Relaxed point defects in BaTi2O5 (C2)

Each is one defect in a periodic cell, named by the atoms that it adds and removes. Nearby atoms may have rearranged, and its site needn't be the most stable one. Unless it was free, the lattice is the bulk crystal's, which may come from another functional.

O in place of one Ba atom (Ba8O46Ti18, charge -1, atomic moments summing to 0.9 μB), loosely relaxed in r2SCAN:
72
Lattice="-2.1228 0 9.234 8.4511 -5.8889 -0.0055 8.4511 5.8889 -0.0055" pbc="T T T"
Ba 6.197 -3.908 0.203
Ba 6.198 0.012 0.222
Ba 6.161 3.971 0.199
O 4.632 1.954 1.135
O 4.62 -1.976 1.189
O 13.059 0.024 1.177
O 10.663 -1.989 1.67
O 2.219 0.013 1.705
O 10.646 1.975 1.699
O 8.639 -3.93 1.779
O 8.626 -0.037 1.87
Ti 8.689 2.1 1.949
O 8.618 3.894 1.9
Ti 8.684 -1.866 2
Ti 0.243 0.194 2.065
O 6.879 -1.951 2.588
O 15.332 -0.041 2.559
O 6.88 1.942 2.654
Ti 5.008 1.967 2.837
Ti 5.047 -2.01 2.882
Ti 13.491 0.035 2.889
O 13.226 -1.988 3.058
O 4.796 -0.008 3.126
O 13.193 1.957 3.119
Ti 11.191 -1.979 3.394
Ti 2.766 -0.027 3.423
Ti 11.172 1.943 3.432
O 11.526 -0.002 3.639
O 3.13 -1.97 3.692
O 3.135 1.952 3.68
O 9.396 -1.919 3.867
O 0.95 -0.004 3.893
O 9.37 1.976 3.918
Ba 7.413 -0.031 4.584
Ba 7.427 3.999 4.59
O 13.719 -0.231 5.052
O 5.372 -1.843 5.292
O 5.398 1.986 5.264
O 11.61 -1.984 5.507
O 3.198 0.012 5.529
O 11.667 1.953 5.522
Ti 12.055 -0.038 5.729
Ti 3.618 -1.967 5.787
Ti 3.618 1.966 5.775
O 6.356 -4.32 6.138
O 1.564 -1.964 6.089
O 9.982 0.002 6.068
O 1.567 1.96 6.157
Ti 9.736 -1.993 6.368
Ti 1.345 0.03 6.408
Ti 9.79 1.964 6.383
O 7.891 -1.882 6.634
O 7.91 1.997 6.56
O -0.484 -0.155 6.728
Ti 6.11 -1.708 7.288
Ti 14.608 -0.135 7.33
O 6.15 0.096 7.277
Ti 6.108 2.024 7.303
O 6.116 3.921 7.27
O 6.172 -3.808 7.369
O 4.142 -1.953 7.528
O 12.658 0.064 7.454
O 4.148 1.985 7.515
O 10.178 -1.941 8.052
O 1.783 0.009 8.089
O 10.18 1.965 8.074
Ba 8.624 -3.909 9.064
Ba 8.622 0.017 9.088
Ba 8.641 3.962 9.084
O 6.343 -1.932 9.151
O 6.352 1.985 9.195
O 6.376 5.857 9.171

O in place of one Ba atom (Ba8O46Ti18, charge -3, atomic moments summing to 0.9 μB), loosely relaxed in r2SCAN:
72
Lattice="-2.1228 0 9.234 8.4511 -5.8889 -0.0055 8.4511 5.8889 -0.0055" pbc="T T T"
Ba 6.242 -3.973 0.13
O 8.403 -1.887 0.092
O 8.364 1.9 0.108
Ba 6.268 3.969 0.069
Ba 6.154 -0.009 0.191
O 8.394 5.662 0.419
O 4.559 -1.996 1.139
O 13.108 -0.031 1.149
O 4.631 1.979 1.142
O 10.645 -2.013 1.703
O 10.615 1.965 1.712
O 2.225 0.033 1.78
O 8.635 -3.938 1.85
Ti 8.637 -1.884 1.94
Ti 8.647 1.998 1.923
O 8.658 -0.013 2.043
O 8.63 3.911 1.964
Ti 0.186 0.193 2.263
O 6.838 -1.918 2.533
O 6.868 1.928 2.731
Ti 5.007 -2.051 2.812
O 15.308 -0.08 2.761
Ti 4.999 1.974 2.836
Ti 13.465 0.003 2.872
O 4.799 -0.03 3.131
O 13.149 1.944 3.066
O 13.232 -1.992 3.152
Ti 11.146 -1.97 3.443
Ti 11.143 1.915 3.449
Ti 2.79 -0.051 3.464
O 11.523 -0.017 3.636
O 3.155 -1.994 3.729
O 3.144 1.937 3.714
O 9.425 -1.92 3.985
O 9.383 1.991 3.999
O 1.014 -0.097 4.053
Ba 7.395 -0.123 4.586
Ba 7.357 3.897 4.685
O 7.278 -3.796 4.821
O 13.751 0.003 5.05
O 5.396 1.917 5.309
O 5.351 -1.855 5.401
O 11.665 -1.998 5.553
O 3.207 -0.016 5.581
O 11.662 1.951 5.559
Ti 3.565 -1.988 5.845
Ti 3.573 1.943 5.8
Ti 12.028 -0.058 5.871
Ti 6.567 -4.76 5.962
O 1.52 -1.983 6.135
O 10.014 -0.03 6.085
O 1.596 1.948 6.155
Ti 9.725 -2.018 6.382
Ti 1.306 0.009 6.369
Ti 9.757 1.925 6.392
O -0.531 -0.039 6.543
O 7.911 1.804 6.505
O 7.926 -1.801 6.752
Ti 6.068 1.977 7.22
Ti 6.08 -1.843 7.263
O 6.117 -0.015 7.437
O 6.265 3.7 7.381
O 6.192 -3.764 7.497
O 12.492 0.03 7.512
O 4.104 1.928 7.524
O 4.072 -1.976 7.577
O 10.185 -1.997 8.064
O 1.67 -0.005 8.086
O 10.11 1.954 8.095
Ba 8.464 3.986 9.045
Ba 8.533 -3.954 9.077
Ba 8.605 -0.016 9.08

O in place of one Ti atom (Ba9O46Ti17, charge +2, atomic moments summing to 1.7 μB), loosely relaxed in r2SCAN:
72
Lattice="-2.1228 0 9.234 8.4511 -5.8889 -0.0055 8.4511 5.8889 -0.0055" pbc="T T T"
Ba 6.133 -3.939 0.068
O 8.394 -2.032 0.112
Ba 6.13 0.062 0.112
O 8.475 2.072 0.1
Ba 6.073 3.989 0.128
O 8.507 3.315 0.908
O 4.683 -1.946 1.141
O 13.048 0.04 1.191
O 4.659 1.995 1.177
O 10.577 -2.032 1.723
O 2.293 -0.007 1.734
O 10.667 1.99 1.76
Ti 8.654 -1.791 1.943
O 8.632 0.012 1.928
O 8.066 -4.203 2.058
O 8.189 -5.511 2.194
Ti 8.733 1.853 2.158
O 15.426 -0.234 2.545
O 6.922 -1.961 2.714
Ti 5.038 -1.888 2.82
O 6.938 2.023 2.759
Ti 13.336 -0.008 2.891
Ti 5.025 1.96 2.856
O 13.254 -1.929 3.13
O 13.263 1.974 3.147
O 4.879 0.023 3.153
Ti 2.639 0.016 3.409
Ti 11.289 2.058 3.449
Ti 11.139 -2.015 3.461
O 11.537 0.014 3.627
O 3.192 -1.939 3.715
O 3.161 1.987 3.707
O 9.357 -1.988 3.938
O 9.395 2.057 3.935
O 1.022 0.003 4.25
Ba 7.461 3.963 4.643
Ba 7.389 -3.904 4.693
Ba 7.351 -0.014 4.69
O 13.827 0.017 5.167
O 5.423 1.98 5.329
O 5.445 -1.942 5.399
O 11.626 -1.936 5.51
O 11.653 1.984 5.526
O 3.284 0.033 5.635
Ti 12.007 0.024 5.738
Ti 3.607 -1.89 5.828
Ti 3.546 1.975 5.812
O 1.596 -1.956 6.149
O 9.987 0.024 6.056
O 1.571 2.017 6.119
Ti 1.328 0.025 6.338
Ti 9.766 -1.929 6.411
Ti 9.787 1.989 6.394
O -0.549 0.02 6.502
O 7.912 2.001 6.514
O 7.889 -1.91 6.607
Ti 14.544 -0.114 7.102
Ti 6.078 1.946 7.133
O 6.163 -3.89 7.341
Ti 6.092 -2.014 7.309
O 6.197 3.957 7.344
O 12.563 -0.013 7.424
O 6.191 0.111 7.49
O 4.148 2.046 7.51
O 4.144 -1.929 7.555
O 10.119 -1.921 8.095
O 1.719 0.061 8.051
O 10.131 1.945 8.085
O 6.359 -5.614 8.918
Ba 8.587 -3.989 9.116
Ba 8.599 0.023 9.068
Ba 8.686 4.011 9.066

O in place of one Ti atom (Ba9O46Ti17, charge +4), loosely relaxed in r2SCAN:
72
Lattice="-2.1228 0 9.234 8.4511 -5.8889 -0.0055 8.4511 5.8889 -0.0055" pbc="T T T"
O 8.46 -2.034 0.054
O 8.474 2.085 0.129
Ba 6.078 -3.958 0.218
Ba 6.135 0.043 0.172
Ba 6.063 4.007 0.209
O 8.499 3.315 0.946
O 4.58 -1.915 1.182
O 12.984 0.018 1.154
O 4.638 1.949 1.198
O 8.753 -4.33 1.627
O 10.611 -2 1.719
O 2.074 0.159 1.75
O 10.647 1.963 1.775
Ti 8.688 -1.801 1.947
O 8.589 -0.015 1.922
O 0.679 0.373 1.956
Ti 8.721 1.828 2.174
O 6.912 -2.11 2.586
O 15.205 -0.046 2.712
Ti 5.009 -1.936 2.845
Ti 13.445 -0.027 2.849
O 6.902 1.974 2.75
Ti 4.998 1.957 2.886
O 13.171 -2.002 3.141
O 4.832 -0.009 3.18
O 13.207 1.992 3.155
Ti 11.176 -1.979 3.446
Ti 11.28 1.963 3.457
O 3.157 -1.942 3.739
Ti 2.751 -0.02 3.69
O 11.507 -0.003 3.722
O 3.131 1.935 3.752
O 9.329 -2.033 3.891
O 9.37 2.03 3.948
O 1.066 -0.032 4.245
Ba 7.409 -3.984 4.542
Ba 7.474 4.002 4.47
Ba 7.344 -0.033 4.669
O 13.799 -0.052 5.225
O 5.448 -1.985 5.418
O 5.402 2.014 5.355
O 11.594 -1.956 5.529
O 3.275 0.009 5.621
O 11.65 1.965 5.561
Ti 11.911 0.008 5.78
Ti 3.652 -2.006 5.866
Ti 3.51 2.008 5.853
O 9.945 0.022 6.051
O 1.582 -1.962 6.151
O 1.549 1.977 6.172
Ti 9.722 -1.938 6.357
Ti 1.315 -0.027 6.398
Ti 9.746 2.009 6.372
O -0.566 -0.032 6.515
O 7.875 1.997 6.536
O 7.859 -1.984 6.631
Ti 14.465 -0.206 6.967
Ti 6.059 2.04 7.116
O 6.131 -4.028 7.426
Ti 6.11 -1.755 7.386
O 6.173 3.928 7.432
O 12.584 -0.036 7.459
O 6.173 0.08 7.479
O 4.134 2.016 7.54
O 4.165 -1.966 7.593
O 10.177 -1.854 8.016
O 1.705 0 8.098
O 10.139 1.967 8.056
O 6.433 -4.869 8.516
Ba 8.785 -3.823 8.987
Ba 8.667 3.935 9.039
Ba 8.632 0.051 9.08

O in place of one Ti atom (Ba9O46Ti17, charge -2), loosely relaxed in r2SCAN:
72
Lattice="-2.1228 0 9.234 8.4511 -5.8889 -0.0055 8.4511 5.8889 -0.0055" pbc="T T T"
Ba 6.245 -3.894 0.21
Ba 6.206 -0.041 0.168
Ba 6.184 4.004 0.157
O 4.605 -1.994 1.114
O 13.052 0.062 1.113
O 4.844 1.985 1.14
O 10.691 -2.002 1.741
O 2.207 -0.023 1.732
O 10.654 2.01 1.707
O 8.638 -3.967 1.935
O 8.702 -0.057 1.9
Ti 8.723 2.071 1.908
O 8.443 3.857 1.946
Ti 8.752 -1.854 2.119
Ti 0.272 0.116 2.129
O 6.887 1.467 2.306
O 5.657 2.356 2.258
O 6.87 -1.995 2.644
O 15.294 0.047 2.663
Ti 4.972 -1.991 2.823
Ti 13.404 0.081 2.828
O 4.717 -0.154 3.168
O 13.185 1.987 3.156
O 13.13 -1.719 3.257
Ti 2.907 0.089 3.424
Ti 11.331 -2.066 3.452
Ti 11.117 1.978 3.478
O 3.082 -1.991 3.727
O 11.506 0.091 3.728
O 3.028 1.964 3.793
O 9.364 -1.921 3.934
O 0.897 -0.014 3.922
O 9.291 1.987 3.888
Ba 7.226 0.051 4.611
Ba 7.212 3.914 4.586
Ba 7.369 -3.893 4.668
O 5.377 -1.98 5.245
O 13.825 0.058 5.253
O 5.41 1.968 5.39
O 11.65 -1.954 5.569
O 3.202 0.002 5.553
O 11.616 1.976 5.557
Ti 3.622 -1.973 5.771
Ti 12.067 0.015 5.764
Ti 3.644 1.958 5.784
O 1.546 -1.961 6.138
O 9.997 0.019 6.134
O 1.498 1.969 6.13
Ti 9.764 -1.949 6.395
Ti 1.313 0.008 6.39
Ti 9.76 1.972 6.442
O 7.904 -1.932 6.517
O -0.55 -0.065 6.516
O 7.899 1.962 6.548
O 6.25 -3.95 7.261
O 6.16 -0.031 7.287
Ti 14.573 0.113 7.347
Ti 6.086 2.077 7.319
O 6.155 3.905 7.274
Ti 6.129 -1.868 7.36
O 4.162 -2.011 7.516
O 12.606 0.057 7.515
O 4.123 1.966 7.559
O 10.132 -1.956 8.096
O 1.696 0.033 8.092
O 10.143 1.978 8.13
Ba 8.585 3.977 9.049
Ba 8.578 0.003 9.095
Ba 8.621 -3.905 9.151
O 6.403 -1.998 9.191
O -2.061 -0.006 9.197
O 6.436 1.963 9.198

O in place of one Ti atom (Ba9O46Ti17, charge -4), loosely relaxed in r2SCAN:
72
Lattice="-2.1228 0 9.234 8.4511 -5.8889 -0.0055 8.4511 5.8889 -0.0055" pbc="T T T"
Ba 6.237 -3.882 0.187
Ba 6.222 0.032 0.166
Ba 6.228 3.953 0.173
O 4.613 -1.938 1.106
O 13.094 0.018 1.054
O 4.621 1.98 1.107
O 2.089 0.03 1.388
O 10.684 -1.924 1.695
O 10.675 1.946 1.69
O 8.621 -3.861 1.802
O 8.627 3.88 1.814
O 8.586 -0.03 1.898
Ti 0.432 0.111 1.909
Ti 8.709 -1.914 1.998
Ti 8.702 2.077 1.985
O 6.87 -2.016 2.611
O 6.881 2.026 2.618
O 15.33 0.005 2.656
Ti 4.949 -1.846 2.811
Ti 13.507 0.013 2.753
Ti 4.952 1.87 2.811
O 5.109 0.012 3.036
O 13.277 -1.925 3.083
O 13.275 1.941 3.078
Ti 11.257 -1.965 3.425
Ti 11.247 1.978 3.422
O 3.212 -2.085 3.716
O 1.131 -0.004 3.687
O 11.629 0.009 3.672
O 3.219 2.098 3.718
O 9.391 -1.95 3.896
O 9.388 1.985 3.891
Ba 7.261 -3.815 4.575
Ba 7.416 0.028 4.587
Ba 7.272 3.876 4.589
O 0.243 0.026 4.835
O 5.419 -1.895 5.215
O 5.424 1.925 5.234
O 13.898 0.013 5.296
O 11.666 -1.924 5.525
O 11.664 1.943 5.525
Ti 3.625 -1.887 5.678
O 3.279 0.005 5.703
Ti 3.622 1.886 5.687
Ti 12.105 0.005 5.762
O 9.984 0.012 6.062
O 1.614 -1.967 6.151
O 1.62 1.989 6.153
Ti 9.816 -1.945 6.391
Ti 1.41 0.009 6.447
Ti 9.816 1.973 6.399
O 7.946 -1.974 6.524
O 7.946 1.975 6.535
O -0.495 -0.015 7.048
O 6.164 -3.914 7.232
O 6.211 -0.012 7.216
O 6.161 3.889 7.236
Ti 6.102 -1.856 7.304
Ti 14.58 0.122 7.343
Ti 6.092 2.061 7.304
O 4.184 -1.985 7.474
O 12.525 0.014 7.495
O 4.171 2.001 7.48
O 10.183 -1.898 8.085
O 10.182 1.946 8.093
O 1.801 0.018 8.164
Ba 8.611 -3.877 9.017
Ba 8.599 3.954 9.038
Ba 8.562 0.029 9.07
O 6.385 -1.915 9.159
O 14.531 0.009 9.194
O 6.367 1.927 9.175

O in place of one Ti atom (Ba9O46Ti17, charge +1, atomic moments summing to 0.9 μB), loosely relaxed in r2SCAN:
72
Lattice="-2.1228 0 9.234 8.4511 -5.8889 -0.0055 8.4511 5.8889 -0.0055" pbc="T T T"
Ba 6.145 -3.945 0.074
O 8.393 -2.045 0.114
Ba 6.155 0.056 0.087
O 8.463 2.05 0.097
Ba 6.087 4.012 0.125
O 8.481 3.291 0.911
O 4.689 -1.937 1.14
O 13.052 0.048 1.173
O 4.66 1.987 1.172
O 10.57 -2.039 1.719
O 2.301 -0.006 1.749
O 10.655 1.989 1.755
Ti 8.649 -1.8 1.941
O 8.616 0.005 1.941
O 8.101 -4.204 2.022
O 8.213 -5.512 2.226
Ti 8.723 1.852 2.166
O 15.422 -0.206 2.542
O 6.918 -1.969 2.714
Ti 5.032 -1.883 2.827
O 6.929 2.029 2.769
Ti 13.322 -0.006 2.887
Ti 5.016 1.96 2.858
O 13.237 -1.931 3.103
O 4.868 0.026 3.15
O 13.246 1.985 3.126
Ti 2.631 0.018 3.425
Ti 11.28 2.058 3.446
Ti 11.135 -2.009 3.462
O 11.517 0.017 3.612
O 3.174 -1.936 3.709
O 3.146 1.989 3.704
O 9.354 -1.995 3.934
O 9.386 2.069 3.931
O 1.006 0.004 4.263
Ba 7.37 -3.908 4.708
Ba 7.351 -0.014 4.699
Ba 7.412 3.985 4.7
O 13.806 0.024 5.069
O 5.408 1.968 5.304
O 5.424 -1.901 5.354
O 11.641 -1.933 5.506
O 11.662 1.988 5.516
O 3.278 0.035 5.627
Ti 12.078 0.026 5.73
Ti 3.604 -1.887 5.821
Ti 3.545 1.977 5.81
O 10.012 0.024 6.062
O 1.573 2.023 6.12
O 1.589 -1.952 6.158
Ti 9.778 -1.917 6.416
Ti 1.328 0.03 6.359
Ti 9.798 1.979 6.396
O 7.936 1.975 6.492
O 7.906 -1.885 6.591
O -0.529 0.053 6.554
Ti 6.079 1.975 7.122
O 6.169 -3.826 7.24
Ti 6.092 -2.041 7.276
Ti 14.592 -0.087 7.32
O 6.224 3.905 7.254
O 12.601 0.008 7.439
O 4.142 -1.934 7.546
O 6.209 0.141 7.487
O 4.142 2.053 7.509
O 10.112 -1.929 8.11
O 1.73 0.069 8.075
O 10.133 1.948 8.097
O 6.398 -5.828 9.01
Ba 8.546 -3.997 9.125
Ba 8.585 0.022 9.056
Ba 8.66 4.015 9.077

O in place of one Ti atom (Ba9O46Ti17, charge +3, atomic moments summing to 0.9 μB), loosely relaxed in r2SCAN:
72
Lattice="-2.1228 0 9.234 8.4511 -5.8889 -0.0055 8.4511 5.8889 -0.0055" pbc="T T T"
O 8.46 -2.051 0.066
O 8.462 2.076 0.124
Ba 6.118 -3.955 0.219
Ba 6.133 0.052 0.177
Ba 6.06 4 0.212
O 8.498 3.317 0.942
O 4.589 -1.913 1.172
O 12.993 0.022 1.15
O 4.622 1.951 1.189
O 10.616 -1.992 1.716
O 2.081 0.096 1.728
O 0.663 0.331 1.713
O 10.646 1.962 1.769
O 8.807 -4.302 1.878
O 8.582 -0.019 1.933
Ti 8.693 -1.81 1.958
Ti 8.72 1.829 2.171
O 6.921 -2.109 2.605
O 15.203 -0.056 2.708
O 6.905 1.987 2.741
Ti 5.01 -1.928 2.837
Ti 13.452 -0.023 2.846
Ti 4.993 1.956 2.875
O 13.172 -2 3.142
O 4.852 -0.008 3.17
O 13.206 1.997 3.157
Ti 11.179 -1.969 3.444
Ti 11.284 1.965 3.45
O 3.158 -1.935 3.738
Ti 2.705 -0.01 3.672
O 11.503 0.001 3.712
O 3.136 1.936 3.753
O 9.335 -2.016 3.899
O 9.363 2.036 3.942
O 1.058 -0.012 4.241
Ba 7.461 4.009 4.485
Ba 7.408 -3.977 4.56
Ba 7.339 -0.032 4.678
O 13.796 -0.032 5.229
O 5.446 -1.987 5.421
O 5.409 2.017 5.361
O 11.596 -1.958 5.526
O 3.276 0.007 5.612
O 11.646 1.965 5.554
Ti 11.942 0.004 5.782
Ti 3.645 -1.999 5.868
Ti 3.51 2.007 5.852
O 9.948 0.02 6.051
O 1.583 -1.97 6.157
O 1.549 1.981 6.162
Ti 9.728 -1.931 6.376
Ti 1.319 -0.03 6.395
Ti 9.757 1.992 6.384
O -0.554 -0.059 6.494
O 7.879 1.99 6.55
O 7.864 -1.957 6.634
Ti 14.494 -0.16 6.999
Ti 6.06 2.049 7.131
O 6.124 -4.012 7.35
Ti 6.101 -1.788 7.386
O 6.184 3.938 7.443
O 12.569 -0.057 7.462
O 6.173 0.068 7.487
O 4.133 2.019 7.543
O 4.147 -1.946 7.596
O 10.17 -1.87 8.037
O 1.704 0.019 8.102
O 10.159 1.948 8.064
O 6.343 -4.895 8.52
Ba 8.742 -3.824 8.995
Ba 8.684 3.927 9.014
Ba 8.638 0.047 9.081

O in place of one Ti atom (Ba9O46Ti17, charge -1, atomic moments summing to 0.9 μB), loosely relaxed in r2SCAN:
72
Lattice="-2.1228 0 9.234 8.4511 -5.8889 -0.0055 8.4511 5.8889 -0.0055" pbc="T T T"
Ba 6.254 -0.048 0.138
Ba 6.26 4.046 0.136
Ba 6.239 -3.9 0.199
O 4.624 -1.979 1.104
O 13.07 0.051 1.095
O 4.809 2 1.218
O 10.671 -1.978 1.721
O 2.209 0.012 1.715
O 10.648 2.018 1.695
O 8.625 -3.947 1.939
O 8.598 -0.005 1.931
Ti 8.786 2.058 1.884
O 8.448 3.843 1.944
Ti 8.734 -1.834 2.106
Ti 0.264 0.133 2.092
O 6.71 1.63 2.366
O 5.381 2.063 2.405
O 6.864 -1.999 2.651
O 15.3 0.046 2.658
Ti 4.969 -1.992 2.815
Ti 13.415 0.069 2.805
O 13.172 1.979 3.141
O 13.159 -1.75 3.189
O 4.7 -0.17 3.163
Ti 11.321 -2.056 3.431
Ti 2.868 0.08 3.424
Ti 11.135 1.971 3.5
O 3.077 -2.002 3.726
O 11.528 0.067 3.717
O 3.038 1.968 3.771
O 9.37 -1.907 3.912
O 0.908 -0.017 3.905
O 9.296 1.962 3.866
Ba 7.27 0.031 4.633
Ba 7.288 3.93 4.592
Ba 7.393 -3.89 4.657
O 5.393 -1.986 5.266
O 13.847 0.045 5.278
O 5.429 1.974 5.386
O 11.622 1.97 5.543
O 11.661 -1.956 5.551
O 3.21 0.004 5.555
Ti 3.63 -1.963 5.767
Ti 12.075 0.002 5.759
Ti 3.656 1.958 5.769
O 1.52 1.97 6.118
O 1.556 -1.955 6.155
O 10.011 0.006 6.155
Ti 9.792 -1.962 6.418
Ti 1.337 0.021 6.41
Ti 9.78 1.973 6.446
O -0.529 -0.045 6.548
O 7.929 -1.945 6.557
O 7.92 1.957 6.564
O 6.245 -3.946 7.285
Ti 6.128 -1.859 7.345
O 6.171 -0.027 7.28
Ti 14.571 0.119 7.326
Ti 6.097 2.084 7.296
O 6.18 3.91 7.293
O 4.159 -1.997 7.514
O 12.605 0.042 7.509
O 4.13 1.977 7.55
O 10.173 -1.999 8.116
O 1.716 0.072 8.111
O 10.157 1.98 8.129
Ba 8.612 3.992 9.04
Ba 8.512 -3.885 9.088
Ba 8.608 -0.005 9.067
O 6.371 -1.965 9.206
O -2.083 -0.008 9.215
O 6.399 1.944 9.207

O in place of one Ti atom (Ba9O46Ti17, charge -3, atomic moments summing to 0.8 μB), loosely relaxed in r2SCAN:
72
Lattice="-2.1228 0 9.234 8.4511 -5.8889 -0.0055 8.4511 5.8889 -0.0055" pbc="T T T"
Ba 6.218 -3.878 0.188
Ba 6.245 0.037 0.195
Ba 6.209 3.951 0.174
O 4.609 -1.94 1.117
O 13.101 0.017 1.069
O 4.617 1.981 1.12
O 2.07 0.041 1.297
O 10.668 -1.926 1.703
Ti 0.385 0.119 1.742
O 10.656 1.949 1.699
O 8.624 -3.908 1.869
O 8.575 -0.033 1.926
O 8.633 3.908 1.873
Ti 8.7 -1.879 2.018
Ti 8.692 2.101 2.007
O 6.872 -2.032 2.633
O 6.879 2.037 2.645
O 15.343 -0.009 2.687
Ti 4.945 -1.847 2.824
Ti 13.51 0.01 2.769
Ti 4.944 1.868 2.827
O 5.103 0.011 3.045
O 13.26 -1.93 3.094
O 13.265 1.941 3.085
Ti 11.252 -1.972 3.431
Ti 11.246 1.975 3.429
O 1.393 -0.072 3.564
O 3.202 -2.081 3.721
O 11.622 0.007 3.68
O 3.193 2.082 3.725
O 9.381 -1.961 3.909
O 9.38 2.002 3.904
Ba 7.274 -3.859 4.587
O 0.559 0.034 4.59
Ba 7.409 0.033 4.602
Ba 7.268 3.918 4.623
O 5.416 -1.903 5.235
O 5.415 1.934 5.249
O 13.881 0.013 5.299
O 11.652 -1.934 5.533
O 11.653 1.952 5.532
Ti 3.622 -1.883 5.686
O 3.25 0.005 5.719
Ti 3.615 1.882 5.695
Ti 12.06 0.004 5.756
O 9.986 0.014 6.061
O 1.581 -1.952 6.168
O 1.583 1.974 6.175
Ti 9.803 -1.948 6.39
Ti 9.806 1.979 6.399
O 7.934 -1.971 6.534
Ti 1.402 0.007 6.537
O 7.937 1.968 6.546
O -0.502 -0.012 6.829
O 6.181 -3.929 7.235
O 6.177 3.897 7.242
Ti 6.093 -1.841 7.316
O 6.211 -0.008 7.254
Ti 14.545 0.132 7.266
Ti 6.08 2.072 7.316
O 4.177 -1.981 7.483
O 12.536 0.02 7.483
O 4.162 1.999 7.491
O 10.183 -1.883 8.082
O 10.183 1.936 8.091
O 1.788 0.018 8.225
Ba 8.61 -3.824 9.013
Ba 8.594 3.914 9.029
Ba 8.56 0.031 9.076
O 6.359 -1.944 9.182
O 14.545 -0.005 9.152
O 6.345 1.949 9.202

Ba in place of one O atom (Ba10O44Ti18, charge +2), loosely relaxed in r2SCAN:
72
Lattice="-2.1228 0 9.234 8.4511 -5.8889 -0.0055 8.4511 5.8889 -0.0055" pbc="T T T"
O 8.473 -1.925 0.002
Ba 6.231 -3.893 0.16
Ba 6.148 0.068 0.224
Ba 6.146 3.919 0.233
O 4.617 -1.952 1.135
O 13.066 0.041 1.118
O 4.504 1.974 1.226
O 10.631 -1.968 1.73
O 2.182 -0.001 1.744
O 10.662 1.974 1.722
O 8.524 -4.039 1.839
O 8.579 0.072 1.831
Ti 8.664 -1.697 1.937
Ti 0.173 -0.047 1.895
O 8.582 3.882 1.878
Ti 8.68 2.069 1.958
O 6.897 -1.932 2.636
O 15.333 -0.048 2.655
O 6.883 1.961 2.665
Ti 5.069 -1.99 2.798
Ti 13.511 0.054 2.786
Ti 5.012 1.983 2.882
O 13.274 -1.902 3.082
O 4.722 -0.023 3.123
O 13.323 1.986 3.107
Ti 11.34 -1.658 3.401
Ti 2.809 -0.362 3.419
Ti 11.143 1.945 3.443
Ba 10.129 -3.895 3.634
O 3.21 -2.105 3.731
O 11.676 0.13 3.724
O 9.286 -1.658 3.878
O 0.847 -0.248 3.92
O 9.389 1.968 3.95
Ba 7.351 3.928 4.649
Ba 7.356 0.049 4.665
Ba 7.062 -3.906 4.777
O 5.355 1.964 5.23
O 5.39 -1.914 5.324
O 13.837 -0.025 5.321
O 11.597 -2.014 5.427
O 3.147 0.058 5.431
O 11.705 1.961 5.607
Ti 3.634 -2.003 5.873
Ti 12.075 0.016 5.862
Ti 3.684 1.955 5.906
O 1.601 -1.962 6.126
O 10.036 0.005 6.129
O 1.53 1.969 6.162
Ti 9.759 -1.92 6.44
Ti 1.308 -0.033 6.435
Ti 9.805 1.97 6.428
O 7.904 -1.976 6.612
O -0.54 -0.014 6.611
O 7.942 1.953 6.589
O 6.179 3.895 7.244
O 6.129 -3.985 7.319
O 6.178 0.007 7.279
Ti 14.554 0.065 7.334
Ti 6.113 -1.786 7.362
Ti 6.182 2.092 7.38
O 4.139 -1.902 7.579
O 12.578 -0.061 7.568
O 4.191 1.973 7.594
O 10.184 -1.95 8.105
O 1.741 0.012 8.101
O 10.195 1.983 8.104
Ba 8.545 -3.901 9.016
Ba 8.627 0.05 9.055
Ba 8.622 3.941 9.056
O 6.414 1.986 9.217
O 6.332 5.79 9.217

Ba in place of one O atom (Ba10O44Ti18, charge +4), loosely relaxed in r2SCAN:
72
Lattice="-2.1228 0 9.234 8.4511 -5.8889 -0.0055 8.4511 5.8889 -0.0055" pbc="T T T"
O 16.839 -0.005 0.022
Ba 6.111 -3.914 0.131
Ba 6.519 -0.125 0.165
Ba 6.52 4.09 0.182
Ba 4.133 1.959 0.907
O 4.644 -1.846 1.15
O 13.092 -0.117 1.146
O 10.674 -2.199 1.693
O 2.227 0.214 1.711
O 10.663 1.955 1.706
O 8.497 -3.938 1.919
Ti 8.684 -1.907 1.902
O 8.668 -0.068 1.926
Ti 0.215 0.156 1.911
O 8.647 3.872 1.941
Ti 8.737 2.063 1.987
O 6.873 -1.929 2.646
O 6.751 1.927 2.566
O 15.324 -0.075 2.651
Ti 5.018 -1.923 2.828
Ti 13.467 -0.052 2.826
O 4.774 0.111 3.1
O 13.216 1.947 3.076
O 4.776 3.777 3.087
Ti 11.219 1.942 3.42
Ti 11.128 -2.016 3.467
Ti 2.674 -0.001 3.483
Ti 5.192 1.947 3.583
O 3.12 -1.943 3.677
O 11.568 -0.06 3.67
O 3.177 1.944 3.782
O 9.377 -2.007 3.93
O 0.927 0.024 3.947
O 9.375 1.948 3.882
Ba 7.369 -3.914 4.538
Ba 7.602 -0.053 4.601
Ba 7.591 3.987 4.614
O 5.37 -1.9 5.246
O 13.803 -0.094 5.226
O 5.455 1.958 5.348
O 11.599 1.942 5.521
O 11.604 -2.005 5.573
O 3.168 0.003 5.586
Ti 11.947 -0.043 5.743
Ti 3.548 -1.985 5.754
Ti 3.459 1.932 5.942
O 1.563 1.946 6.144
O 1.544 -1.947 6.198
O 9.981 -0.051 6.196
Ti 9.773 -1.991 6.512
Ti 1.321 -0.014 6.516
Ti 9.777 1.963 6.475
O 7.906 -2.052 6.585
O -0.536 0.029 6.59
O 7.923 1.944 6.561
Ti 14.428 0.028 7.032
O 5.975 -4.016 7.122
Ti 6.024 -1.792 7.095
O 6.18 -0.022 7.25
O 6.194 3.91 7.292
O 12.534 -0.064 7.45
Ti 6.185 2.082 7.364
O 4.113 -1.945 7.466
O 4.147 1.961 7.601
O 10.132 -2.166 8.21
O 1.691 0.188 8.214
O 10.122 1.966 8.151
Ba 7.869 -3.921 8.656
Ba 8.618 -0.033 9.129
Ba 8.611 3.995 9.144
O 6.255 -1.97 9.206
O 6.391 1.939 9.217
